Relaxed crystal structures

GaTi4VO12 (Cmm2), relaxed in r2SCAN+rVV10:
{"group": "Cmm2", "cell": {"a": 6.433, "b": 6.463, "c": 8.79}, "sites": [["V", "2a", 0, 0, 0.015], ["Ga", "2a", 0, 0, 0.3467], ["Ti", "2a", 0, 0, 0.6753], ["Ti", "2b", 0, 0.5, 0.1835], ["Ti", "2b", 0, 0.5, 0.5123], ["Ti", "2b", 0, 0.5, 0.8494], ["O", "4d", 0.2991, 0, 0.0149], ["O", "4d", 0.3045, 0, 0.3469], ["O", "4d", 0.3034, 0, 0.6869], ["O", "4e", 0, 0.1931, 0.1704], ["O", "4e", 0, 0.1982, 0.5191], ["O", "4e", 0, 0.1925, 0.8601]]}

GaTi4VO12 (P1), relaxed in r2SCAN+rVV10:
{"group": "P1", "cell": {"a": 4.585, "b": 4.58, "c": 8.816, "alpha": 89.93, "beta": 90.06, "gamma": 91.41}, "sites": [["V", "1a", 0.042, 0.982, 0.022], ["Ga", "1a", -0.0167, 0.0151, 0.3562], ["Ti", "1a", 0.9722, 0.0317, 0.6801], ["Ti", "1a", 0.5311, 0.4817, 0.1922], ["Ti", "1a", 0.4624, 0.5246, 0.5195], ["Ti", "1a", 0.5273, 0.4909, 0.856], ["O", "1a", 0.2918, 0.3006, 0.0227], ["O", "1a", 0.6934, 0.7037, 0.0227], ["O", "1a", 0.2938, 0.3139, 0.3546], ["O", "1a", 0.6856, 0.704, 0.356], ["O", "1a", 0.2932, 0.3141, 0.6944], ["O", "1a", 0.6866, 0.7057, 0.6935], ["O", "1a", 0.7991, 0.1985, 0.1835], ["O", "1a", 0.1833, 0.8141, 0.1779], ["O", "1a", 0.7874, 0.2116, 0.5267], ["O", "1a", 0.1832, 0.8158, 0.5256], ["O", "1a", 0.8009, 0.1974, 0.8624], ["O", "1a", 0.1863, 0.8124, 0.8685]]}

GaTi2VO8 (Cmcm), relaxed in r2SCAN+rVV10:
{"group": "Cmcm", "cell": {"a": 6.333, "b": 6.62, "c": 11.715}, "sites": [["Ga", "4a", 0, 0, 0], ["Ti", "8f", 0, 0.4588, 0.1233], ["V", "4c", 0, 0.9545, 0.25], ["O", "8e", 0.304, 0, 0], ["O", "8f", 0, 0.1864, 0.1281], ["O", "8f", 0, 0.1984, 0.6335], ["O", "8g", 0.2015, 0.4919, 0.25]]}

PbTiO4 (P2/c), relaxed in r2SCAN:
{"group": "P2/c", "cell": {"a": 4.794, "b": 5.756, "c": 5.158, "beta": 92.25}, "sites": [["Ti", "2e", 0, 0.1639, 0.25], ["Pb", "2f", 0.5, 0.6881, 0.25], ["O", "4g", 0.214, 0.0966, 0.9434], ["O", "4g", 0.2565, 0.3804, 0.3984]]}

PbTiO4 (P-421m), relaxed in r2SCAN:
{"group": "P-42_1m", "cell": {"a": 4.753, "c": 6.445}, "sites": [["Pb", "2c", 0, 0.5, 0.1327], ["Ti", "2c", 0, 0.5, 0.6099], ["O", "4e", 0.3147, 0.8147, 0.1457], ["O", "4e", 0.2964, 0.7964, 0.5991]]}

PbTi3O8 (P-421m), relaxed in r2SCAN+rVV10:
{"group": "P-42_1m", "cell": {"a": 4.653, "c": 12.395}, "sites": [["Pb", "2c", 0, 0.5, 0.0692], ["Ti", "2c", 0, 0.5, 0.3215], ["Ti", "2c", 0, 0.5, 0.5573], ["Ti", "2c", 0, 0.5, 0.7928], ["O", "4e", 0.3149, 0.8149, 0.0775], ["O", "4e", 0.3051, 0.8051, 0.322], ["O", "4e", 0.3052, 0.8052, 0.5581], ["O", "4e", 0.297, 0.797, 0.79]]}

Pb3Ti7O20 (Cmmm), relaxed in r2SCAN+rVV10:
{"group": "Cmmm", "cell": {"a": 6.596, "b": 6.595, "c": 15.644}, "sites": [["Pb", "2a", 0, 0, 0], ["Pb", "4l", 0, 0.5, 0.1147], ["Ti", "4k", 0, 0, 0.2199], ["Ti", "4l", 0, 0.5, 0.3137], ["Ti", "4k", 0, 0, 0.4065], ["Ti", "2c", 0.5, 0, 0.5], ["O", "4g", 0.3099, 0, 0], ["O", "8o", 0.2962, 0, 0.2245], ["O", "8o", 0.3051, 0, 0.4071], ["O", "8n", 0, 0.1849, 0.1182], ["O", "8n", 0, 0.1945, 0.3125], ["O", "4j", 0, 0.1943, 0.5]]}

Pb2Ti7SnO20 (Cmm2), relaxed in r2SCAN+rVV10:
{"group": "Cmm2", "cell": {"a": 6.579, "b": 6.583, "c": 15.482}, "sites": [["Pb", "2a", 0, 0, 0], ["Pb", "2b", 0, 0.5, 0.1137], ["Sn", "2a", 0, 0, 0.2249], ["Ti", "2b", 0, 0.5, 0.3251], ["Ti", "2a", 0, 0, 0.4211], ["Ti", "2b", 0, 0.5, 0.5136], ["Ti", "2a", 0, 0, 0.6098], ["Ti", "2b", 0, 0.5, 0.7027], ["Ti", "2a", 0, 0, 0.7983], ["Ti", "2b", 0, 0.5, 0.8914], ["O", "4d", 0.3151, 0, 0.9956], ["O", "4d", 0.3061, 0, 0.2288], ["O", "4d", 0.3054, 0, 0.4204], ["O", "4d", 0.3053, 0, 0.6097], ["O", "4d", 0.3052, 0, 0.7992], ["O", "4e", 0, 0.1875, 0.1173], ["O", "4e", 0, 0.1999, 0.328], ["O", "4e", 0, 0.1949, 0.5151], ["O", "4e", 0, 0.195, 0.7035], ["O", "4e", 0, 0.2034, 0.8885]]}

Pb2Ti7SnO20 (P2/c), relaxed in r2SCAN+rVV10:
{"group": "P2/c", "cell": {"a": 23.248, "b": 5.608, "c": 5.018, "beta": 89.11}, "sites": [["Sn", "2e", 0, 0.176, 0.25], ["Ti", "4g", 0.0999, 0.6658, 0.2362], ["Ti", "4g", 0.1952, 0.1718, 0.225], ["Pb", "4g", 0.3, 0.7024, 0.243], ["Ti", "4g", 0.4049, 0.173, 0.2598], ["Ti", "2f", 0.5, 0.6681, 0.25], ["O", "4g", 0.0473, 0.1155, 0.5857], ["O", "4g", 0.0552, 0.3962, 0.0574], ["O", "4g", 0.1435, 0.3779, 0.4003], ["O", "4g", 0.1524, 0.1252, 0.8941], ["O", "4g", 0.2413, 0.0874, 0.5284], ["O", "4g", 0.2489, 0.3885, 0.0881], ["O", "4g", 0.3509, 0.3883, 0.3974], ["O", "4g", 0.3587, 0.0872, 0.9572], ["O", "4g", 0.4477, 0.1245, 0.5918], ["O", "4g", 0.456, 0.3795, 0.0823]]}
